Relaxed surfaces of LuPtSb (F-43m)

Miller indices refer to the conventional cell with roughly a = 6.5 Å. A slab's termination, or an adsorbate's site, needn't be the most stable one. Unless it was free, the lattice is the bulk crystal's, which may come from another functional.

A (110) slab (7 Lu, 7 Pt and 7 Sb atoms), relaxed in r2SCAN:
21
Lattice="4.5916 0 0 0 6.4935 0 0 0 29.0148" pbc="T T F"
Sb 0 3.289 7.457
Lu 0 0.004 7.66
Pt 2.296 1.608 7.81
Lu 2.296 3.246 9.887
Pt 0 4.909 9.937
Sb 2.296 6.454 9.915
Lu 0 0.003 12.217
Pt 2.296 1.612 12.21
Sb 0 3.241 12.206
Lu 2.296 3.232 14.507
Pt 0 4.866 14.507
Sb 2.296 6.479 14.507
Lu 0 0.003 16.798
Pt 2.296 1.612 16.805
Sb 0 3.241 16.809
Lu 2.296 3.246 19.128
Pt 0 4.909 19.078
Sb 2.296 6.454 19.1
Pt 2.296 1.608 21.205
Lu 0 0.004 21.355
Sb 0 3.289 21.558

A (100) slab (10 Lu, 10 Pt and 10 Sb atoms), relaxed in r2SCAN:
30
Lattice="6.4935 0 0 0 6.4935 0 0 0 31.4738" pbc="T T F"
Pt 1.623 4.87 8.135
Sb 3.327 0.081 9.146
Sb 6.413 3.166 9.146
Lu 6.424 0.07 9.304
Lu 3.316 3.177 9.304
Pt 1.623 1.623 10.912
Pt 4.87 4.87 10.912
Sb 6.491 0.002 12.503
Sb 3.249 3.245 12.503
Lu 0.005 3.252 12.474
Lu 3.242 6.488 12.474
Pt 4.87 1.623 14.106
Pt 1.623 4.87 14.114
Sb 3.248 0 15.737
Lu 6.492 0 15.737
Lu 3.248 3.247 15.737
Sb 6.493 3.247 15.737
Pt 1.623 1.623 17.36
Pt 4.87 4.87 17.368
Lu 3.242 0.005 19
Lu 0.005 3.242 19
Sb 3.249 3.249 18.971
Sb 6.491 6.491 18.971
Pt 4.87 1.623 20.562
Pt 1.623 4.87 20.562
Lu 3.316 3.316 22.169
Lu 6.424 6.424 22.169
Sb 6.413 3.327 22.327
Sb 3.327 6.413 22.327
Pt 1.623 1.623 23.339

A (111) slab (4 Lu, 4 Pt and 4 Sb atoms), relaxed in r2SCAN with the first 6 atoms held:
12
Lattice="4.5916 0 0 -2.2958 3.9764 0 0 0 28.3616" pbc="T T F"
Sb 2.296 1.325 11.369
Pt 0 0 12.306
Lu 0 2.651 13.244
Sb 0 0 15.118
Pt 0 2.651 16.055
Lu 2.296 1.325 16.993
Sb 0 2.651 7.768
Pt 2.296 1.325 8.593
Lu 0 0 9.471
Sb 0 2.651 18.862
Pt 2.296 1.325 19.824
Lu 0 0 20.723

A (331) slab (10 Lu, 10 Pt and 10 Sb atoms), relaxed in r2SCAN with the first 12 atoms held:
30
Lattice="4.5916 0 0 2.2958 10.0072 0 0 0 29.3923" pbc="T T F"
Sb 4.592 4.214 12.089
Pt 2.296 2.633 12.462
Lu 4.592 1.053 12.834
Sb 2.296 7.9 13.579
Pt 4.592 6.32 13.951
Lu 2.296 4.74 14.324
Sb 2.296 1.58 15.069
Pt 0 0 15.441
Lu 4.592 8.427 15.813
Sb 4.592 5.267 16.558
Pt 2.296 3.687 16.931
Lu 4.592 2.107 17.303
Sb 4.592 2.992 7.663
Pt 2.296 1.588 8.222
Lu 2.296 9.926 8.411
Sb 2.296 6.872 8.964
Pt 4.592 5.253 9.493
Lu 2.296 3.757 9.834
Sb 2.296 0.493 10.651
Pt 2.296 8.959 10.987
Lu 4.592 7.327 11.284
Sb 2.296 8.97 18.082
Pt 4.592 7.431 18.409
Lu 2.296 5.826 18.777
Sb 2.296 2.554 19.511
Pt 4.592 1.021 19.938
Lu 4.592 9.411 20.411
Pt 2.296 4.683 21.161
Sb 4.592 6.363 21.16
Lu 4.592 3.205 21.599

A (210) slab (10 Lu, 10 Pt and 10 Sb atoms), relaxed in r2SCAN with the first 12 atoms held:
30
Lattice="6.4935 0 0 -3.2468 7.26 0 0 0 29.0339" pbc="T T F"
Lu 0 1.452 11.976
Sb 3.247 1.452 11.976
Pt 1.623 6.534 12.702
Sb 0 4.356 13.428
Lu 3.247 4.356 13.428
Pt 1.623 2.178 14.154
Sb 0 0 14.88
Lu 3.247 0 14.88
Pt -1.623 5.082 15.606
Lu 0 2.904 16.332
Sb 3.247 2.904 16.332
Pt 4.87 0.726 17.058
Sb -0.094 7.222 7.547
Lu 6.34 0.154 7.799
Pt 1.675 5.128 8.53
Lu 3.312 2.788 9.011
Sb 0.022 2.938 8.987
Pt 1.59 0.722 9.872
Lu 0.006 5.804 10.504
Sb 3.295 5.773 10.53
Pt 4.844 3.618 11.242
Sb 0.03 5.835 17.769
Lu 3.24 5.79 17.797
Pt 1.575 3.639 18.468
Lu 3.212 1.503 19.197
Sb 0.012 1.401 19.368
Pt -1.629 6.471 19.775
Lu 0.037 4.404 20.613
Sb 3.118 4.58 20.921
Pt 4.774 2.526 21.062
